Relaxed structures: amorphous SiO2/HfO2 with an oxide layer of 50% Mg and 50% Ta

Each slab has the added oxide between SiO2 below and HfO2 above. Learned potentials melted, quenched and relaxed it. DFT then relaxed only its middle, for up to 12 steps.

A slab (Hf24Mg4O110Si24Ta4), relaxed in r2SCAN:
166
Lattice="10.5 0 0 0 10.5 0 0 0 29" pbc="T T F"
O 8.124 0.929 5.269
O 7.974 6.078 5.413
O 0.269 1.223 5.541
O 9.106 3.44 5.469
O 7.489 8.835 5.486
O 5.513 0.102 5.582
Si 9.298 1.867 5.907
Si 7.098 10.354 5.931
O 2.879 0.58 6.081
O 4.642 2.486 6.174
Si 8.251 4.642 6.191
O 5.643 7.14 6.206
Si 7.268 7.373 6.166
O 1.047 9.253 6.346
O 6.774 4.021 6.391
O 4.247 4.987 6.428
Si 1.318 0.357 6.461
Si 4.408 0.924 6.465
O 2.831 7.26 6.525
Si 4.265 6.544 6.848
Si 5.257 3.793 6.86
Si 1.547 7.996 7.252
O 7.22 0.104 7.542
O 9.171 1.807 7.527
O 0.276 7.023 7.534
O 9.016 5.047 7.581
O 8.074 7.434 7.6
O 1.049 0.831 7.998
O 4.71 0.629 8.055
Si 9.333 6.546 8.155
O 5.75 8.758 8.359
O 5.366 3.629 8.473
O 4.401 6.579 8.47
Si 6.03 10.327 8.596
Si 10.263 1.562 8.68
O 2.059 8.61 8.659
O 0.25 3.083 8.862
O 2.837 3.448 9.033
Si 5.062 7.7 9.414
Si 4.343 3.484 9.718
O 9.455 6.964 9.744
Si 1.397 3.708 9.754
O 0.982 5.267 9.887
O 9.512 1.013 9.97
O 6.589 10.308 10.102
O 6.251 7.032 10.382
O 4.025 8.348 10.438
Mg 7.808 8.514 10.368
Ta 2.177 8.944 10.496
O 4.489 2.146 10.631
O 4.759 4.766 10.631
O 0.399 9.586 10.654
Si 0.207 6.361 10.784
O 2.726 0.18 11.123
O 1.378 2.943 11.16
O 1.398 7.364 11.204
Si 9.867 0.12 11.299
O 7.399 4.907 11.305
Si 5.95 5.607 11.35
O 8.561 9.77 11.709
Si 3.796 1.216 11.793
O 9.823 5.885 12.002
Mg 6.885 0.219 12.096
O 9.396 3.36 12.058
O 4.937 0.232 12.4
O 10.495 1.084 12.431
Si 0.325 2.69 12.397
Si 8.648 4.777 12.405
O 5.4 5.951 12.795
O 3.312 2.146 12.991
O 5.057 8.339 13.371
O 1.125 3.309 13.639
O 8.152 5.005 13.838
O 2.921 6.673 13.76
Si 4.514 6.874 13.822
Si 5.079 9.864 13.906
O 6.618 10.399 14.068
Si 2.57 2.856 14.269
O 3.833 10.208 14.802
O 3.475 4.033 14.928
O 0.899 9.55 15.175
Mg 9.129 5.515 15.407
O 4.73 6.521 15.404
O 2.283 1.859 15.468
O 0.409 6.619 15.585
O 9.949 3.811 15.743
Hf 2.431 6.213 15.706
O 7.58 6.567 15.953
Hf 2.349 0.022 16.126
O 5.862 1.943 16.12
Hf 7.057 0.278 16.164
O 8.645 1.433 16.227
O 5.99 8.889 16.19
O 8.928 9.03 16.433
Ta 0.118 8.385 16.484
Hf 4.846 3.562 16.552
O 2.442 7.951 16.636
Ta 6.126 7.142 16.822
Ta 9.437 2.856 17.192
O 2.927 5.067 17.356
O 5.62 5.152 17.509
O 0.673 1.785 17.597
O 7.957 3.909 17.77
O 1.004 9.676 17.775
O 3.588 10.455 17.78
O 3.836 2.681 17.936
O 7.284 10.26 18.034
O 0.257 4.373 18.134
O 10.162 7.365 18.232
Hf 1.926 3.247 18.324
O 4.522 7.434 18.415
O 7.212 7.096 18.517
Mg 8.473 8.637 18.513
Hf 2.878 8.643 18.58
O 9.191 1.857 19.166
Hf 7.278 5.202 19.154
Hf 3.854 5.735 19.26
Hf 0.406 0.575 19.388
O 5.86 2.128 19.408
Hf 0.363 5.894 19.431
Hf 4.162 1.062 19.506
O 2.163 7.008 19.463
Hf 7.394 0.945 19.582
O 2.094 1.849 19.72
O 2.166 4.573 19.896
O 9.221 9.864 19.907
O 5.507 4.818 19.999
O 9.093 5.055 19.997
O 2.138 9.842 20.004
O 5.502 10.126 19.991
O 0.364 0.653 21.589
O 3.864 0.66 21.586
O 7.364 0.66 21.588
O 0.368 5.903 21.593
O 3.865 5.911 21.59
O 7.364 5.912 21.593
O 0.367 3.377 21.783
O 3.865 3.385 21.786
O 7.368 3.386 21.781
O 0.365 8.627 21.774
O 3.866 8.634 21.788
O 7.364 8.634 21.786
Hf 2.115 4.498 22.076
Hf 5.617 4.503 22.071
Hf 9.119 4.501 22.075
Hf 2.114 9.747 22.067
Hf 9.116 9.749 22.069
Hf 5.615 9.751 22.073
Hf 0.365 1.909 23.174
Hf 3.864 1.912 23.172
Hf 7.365 1.916 23.17
Hf 0.365 7.164 23.172
Hf 3.864 7.162 23.177
Hf 7.365 7.166 23.177
O 2.114 0.617 23.539
O 5.612 0.622 23.543
O 9.114 0.62 23.541
O 2.118 5.87 23.547
O 5.613 5.872 23.545
O 9.116 5.872 23.546
O 2.113 3.059 23.604
O 5.618 3.063 23.596
O 9.116 3.062 23.601
O 2.11 8.312 23.599
O 5.615 8.314 23.605
O 9.119 8.314 23.597

A slab (Hf24Mg4O110Si24Ta4), relaxed in r2SCAN:
166
Lattice="10.5 0 0 0 10.5 0 0 0 29" pbc="T T F"
O 4.651 5.591 5.332
O 7.371 4.934 5.36
O 6.246 7.569 5.547
O 1.428 1.684 5.608
O 9.384 2.866 5.602
O 2.756 3.813 5.568
Si 6.162 5.963 5.849
O 9.777 0.232 5.872
O 4.251 1.66 6.034
Si 10.389 1.69 6.176
O 6.855 2.518 6.212
Si 8.045 3.649 6.189
Si 3.29 5.213 6.151
O 2.093 6.323 6.163
O 6.211 10.37 6.173
Si 2.782 2.344 6.256
O 8.3 8.687 6.32
O 0.492 8.458 6.51
Si 6.706 8.83 6.493
Si 5.757 1.38 6.647
Si 9.676 9.382 6.756
Si 1.117 7.121 7.202
O 6.214 5.723 7.455
O 8.59 4.231 7.629
O 3.717 4.89 7.681
O 10.267 6.33 7.688
O 10.495 1.789 7.808
O 2.528 2.356 7.875
O 6.161 8.542 7.99
O 5.701 1.542 8.26
O 9.468 9.701 8.326
O 0.676 4.146 8.492
Si 9.78 4.975 8.454
Si 5.046 5.304 8.487
O 2.06 7.514 8.473
Si 1.121 2.605 8.649
Si 5.345 8.339 9.346
O 3.902 9.145 9.345
O 5.549 3.928 9.351
O 4.977 6.699 9.399
Si 2.388 8.573 9.639
Si 5.634 2.281 9.705
Si 10.02 9.476 9.796
O 1.164 9.675 9.809
O 9.145 5.393 9.889
O 9.8 7.923 10.091
O 1.009 2.209 10.219
O 6.439 9.301 10.167
O 6.846 1.43 10.577
O 4.368 1.967 10.656
O 8.97 10.34 10.699
Si 9.241 6.67 10.889
Si 7.35 10.4 10.93
O 2.59 7.843 11.069
O 7.778 7.042 11.513
Si 0.965 2.414 11.843
O 5.227 7.883 11.788
O 10.368 6.4 11.996
Si 3.956 1.667 12.219
O 0.288 3.837 12.251
O 3.777 10.486 12.317
O 2.484 2.342 12.371
Si 6.744 7.963 12.357
Ta 3.542 8.646 12.502
O 7.207 9.614 12.466
O 0.124 1.236 12.619
Si 0.032 5.226 13.086
O 4.928 2.187 13.342
O 1.885 8.485 13.461
O 6.798 7.559 13.931
O 9.18 5.281 13.97
O 1.349 5.509 14.044
O 4.205 7.887 14.149
Si 10.386 1.256 14.245
O 5.531 5.139 14.434
O 8.839 1.719 14.541
Mg 7.458 4.687 14.527
Mg 7.234 9.33 14.678
O 0.863 2.424 14.766
Mg 5.001 3.262 14.915
O 0.155 10.441 15.101
Ta 2.236 7.709 15.152
Hf 1.519 4.032 15.486
Ta 5.419 6.748 15.47
O 6.741 0.446 15.597
O 7.03 3.129 15.738
Si 7.77 1.675 15.764
Mg 9.225 6.539 15.803
O 3.425 3.759 15.943
O 3.465 6.433 15.898
O 0.447 7.718 15.877
O 7.262 5.875 16.119
O 8.535 8.98 16.112
O 2.761 9.179 16.098
O 10.402 4.895 16.259
O 5.936 8.397 16.38
Hf 10.425 9.477 16.845
O 8.407 1.204 17.25
Hf 7.119 9.841 17.539
O 1.652 0.721 17.603
O 1.494 3.474 17.611
O 5.187 5.896 17.552
O 5.289 3.354 17.676
O 5.125 0.341 17.806
Hf 6.934 4.539 17.795
O 9.147 6.362 17.794
O 8.8 3.751 17.892
Hf 3.496 4.45 17.877
O 1.773 5.84 17.87
Hf 3.217 10.013 17.915
Ta 10.472 4.802 18.186
O 1.257 8.767 18.327
O 9.073 9.22 18.468
O 3.712 8.316 18.95
O 6.756 8.385 18.982
Hf 5.275 1.897 19.172
Hf 1.586 1.971 19.18
Hf 8.722 2.069 19.222
Hf 5.264 7.079 19.206
O 3.434 3.058 19.297
Hf 1.93 7.211 19.261
Hf 8.605 7.478 19.274
O 6.953 3.131 19.433
O 7.082 0.625 19.566
O 0.004 3.392 19.568
O 7.026 5.884 19.554
O 3.348 0.598 19.694
O 10.407 0.846 19.705
O 3.59 5.836 19.689
O 0.042 6.181 19.73
O 1.743 1.833 21.338
O 5.238 1.831 21.332
O 8.747 1.835 21.33
O 1.744 7.081 21.334
O 5.241 7.082 21.334
O 8.744 7.085 21.332
O 1.742 4.559 21.528
O 5.239 4.561 21.523
O 8.74 4.563 21.524
O 1.744 9.808 21.526
O 5.24 9.81 21.53
O 8.743 9.814 21.526
Hf 3.491 0.429 21.823
Hf 6.991 0.428 21.817
Hf 10.495 0.43 21.819
Hf 3.49 5.68 21.819
Hf 6.99 5.68 21.817
Hf 10.491 5.679 21.817
Hf 1.741 3.095 22.919
Hf 5.239 3.094 22.913
Hf 8.741 3.093 22.912
Hf 1.741 8.344 22.917
Hf 5.241 8.343 22.918
Hf 8.742 8.346 22.914
O 3.492 1.806 23.292
O 6.992 1.804 23.283
O 10.491 1.805 23.289
O 3.491 4.247 23.345
O 6.988 4.244 23.339
O 10.489 4.246 23.343
O 3.491 7.055 23.289
O 6.993 7.055 23.286
O 10.492 7.056 23.286
O 3.49 9.496 23.35
O 6.992 9.496 23.343
O 10.492 9.498 23.343

A slab (Hf24Mg4O110Si24Ta4), relaxed in r2SCAN:
166
Lattice="10.5 0 0 0 10.5 0 0 0 29" pbc="T T F"
O 0.847 8.879 5.158
O 0.932 1.259 5.374
O 0.265 6.257 5.485
O 2.784 7.264 5.5
Si 1.23 7.497 5.928
Si 0.783 10.255 6.009
O 1.045 3.868 6.079
O 8.918 4.305 6.147
O 5.348 8.243 6.11
O 4.71 5.647 6.238
Si 10.377 4.962 6.392
Si 4.135 7.156 6.357
Si 1.398 2.364 6.503
O 9.794 10.191 6.606
O 8.168 1.87 6.729
O 2.973 2.084 6.804
O 4.761 0.127 6.895
O 6.418 3.913 6.925
O 2.071 10.156 7.028
Si 7.937 3.423 7.102
O 7.31 9.97 7.11
Si 5.804 9.42 7.179
Si 8.584 0.428 7.353
Si 3.33 0.616 7.434
Si 5.347 4.935 7.554
O 1.03 7.616 7.558
O 0.608 2.029 7.884
O 3.703 7.353 7.916
O 10.328 5.417 7.954
O 4.253 4.157 8.463
O 5.888 6.121 8.576
O 8.192 3.64 8.676
Si 0.256 6.779 8.723
O 5.713 8.797 8.682
O 9.165 0.664 8.874
O 3.46 0.611 9.041
Si 4.938 7.411 8.973
Si 10.348 1.783 9.285
O 9.424 7.122 9.617
O 1.431 6.476 9.791
O 6.207 3.573 10.144
Si 4.636 3.815 10.05
O 1.138 1.153 10.25
O 9.711 2.817 10.295
Si 7.984 3.454 10.295
Si 2.836 1.235 10.389
O 3.537 2.672 10.523
O 4.452 7.511 10.486
O 8.364 4.911 10.994
O 4.264 5.001 11.126
Si 8.941 6.436 11.054
O 0.895 8.739 11.092
Si 1.213 7.207 11.215
O 7.657 2.212 11.404
Mg 0.179 10.403 11.501
Si 4.017 6.485 11.637
O 3.113 0.4 11.776
O 10.42 6.419 11.928
O 7.929 7.294 11.908
O 2.509 6.803 12.098
Si 7.825 1.525 12.803
O 9.269 0.701 12.875
O 4.931 6.879 12.954
O 6.693 0.397 13.188
Mg 7.127 6.261 13.275
O 1.121 10.274 13.294
Si 2.75 10.363 13.266
O 3.524 8.997 13.678
O 5.011 2.476 13.863
Mg 0.045 6.521 13.938
O 7.682 2.615 14.03
O 6.17 4.888 14.114
Si 4.648 7.939 14.167
O 8.846 5.486 14.275
Si 6.277 3.37 14.411
O 9.879 8.356 14.373
O 6.102 8.646 14.386
Ta 10.023 10.15 14.447
O 3.044 0.859 14.508
O 1.743 5.959 14.605
Si 6.6 10.183 14.637
O 8.128 10.098 15.218
Ta 4.172 1.981 15.507
O 4.386 7.11 15.546
O 5.595 0.333 15.753
O 3.117 3.484 15.753
Hf 3.069 5.5 15.777
O 0.294 0.066 16.023
O 5.862 3.127 16.002
Ta 8.864 5.294 16.096
Mg 8.52 8.305 16.192
O 10.175 3.797 16.295
O 7.347 6.694 16.266
O 10.04 6.722 16.323
O 7.647 4.504 17.507
O 2.131 5.837 17.48
O 4.286 1.705 17.581
Hf 5.785 7.149 17.579
O 7.004 8.922 17.57
O 4.758 5.287 17.69
O 1.552 1.767 17.753
O 1.663 8.761 17.835
O 4.491 8.765 17.797
O 9.614 8.77 17.829
O 6.837 1.689 17.946
O 9.585 1.683 17.896
Ta 0.249 3.241 18.028
Hf 5.725 10.482 18.043
Hf 5.892 3.474 18.068
Hf 0.474 10.463 18.1
Hf 0.513 7.088 18.189
O 10.089 5.183 18.312
O 7.185 6.844 19.098
Hf 3.021 1.82 19.25
O 1.895 3.693 19.172
Hf 3.22 5.375 19.249
Hf 3.104 8.748 19.31
Hf 8.256 8.711 19.332
Hf 8.226 1.663 19.407
Hf 8.376 5.182 19.385
O 1.96 0.058 19.538
O 7.114 10.389 19.624
O 4.455 0.088 19.697
O 4.426 3.483 19.667
O 7.141 3.531 19.71
O 1.945 6.984 19.679
O 4.491 7.016 19.698
O 9.704 3.314 19.763
O 9.649 7.095 19.814
O 9.676 10.453 19.775
O 3.308 1.753 21.434
O 8.555 1.751 21.431
O 3.303 5.245 21.436
O 8.552 5.245 21.438
O 3.306 8.744 21.438
O 8.555 8.742 21.436
O 0.581 1.748 21.631
O 5.832 1.746 21.626
O 0.578 5.247 21.64
O 5.83 5.245 21.633
O 0.581 8.744 21.634
O 5.831 8.745 21.631
Hf 4.715 3.496 21.919
Hf 9.966 3.496 21.923
Hf 4.716 6.994 21.92
Hf 9.966 6.996 21.926
Hf 4.719 10.497 21.92
Hf 9.969 10.496 21.918
Hf 2.053 1.747 23.018
Hf 7.303 1.747 23.015
Hf 2.052 5.245 23.023
Hf 7.301 5.245 23.021
Hf 2.052 8.745 23.021
Hf 7.301 8.744 23.019
O 3.344 3.496 23.393
O 6.153 3.495 23.444
O 8.594 3.495 23.395
O 3.343 6.995 23.391
O 6.153 6.997 23.447
O 8.593 6.996 23.396
O 0.906 10.497 23.444
O 3.346 10.498 23.39
O 6.155 10.498 23.444
O 8.594 10.499 23.385
O 0.903 3.494 23.45
O 0.903 6.998 23.454
